Relaxed crystal structures

LiNiCoO3 (C2/m), relaxed in r2SCAN+U:
{"group": "C2/m", "cell": {"a": 12.528, "b": 2.861, "c": 5.848, "beta": 103.73}, "sites": [["Ni", "2a", 0, 0, 0], ["Ni", "2c", 0, 0, 0.5], ["Co", "4i", 0.6694, 0, 0.3322], ["Li", "4i", 0.6706, 0, 0.8509], ["O", "4i", 0.5102, 0, 0.258], ["O", "4i", 0.1676, 0, 0.1103], ["O", "4i", 0.1718, 0, 0.5585]]}
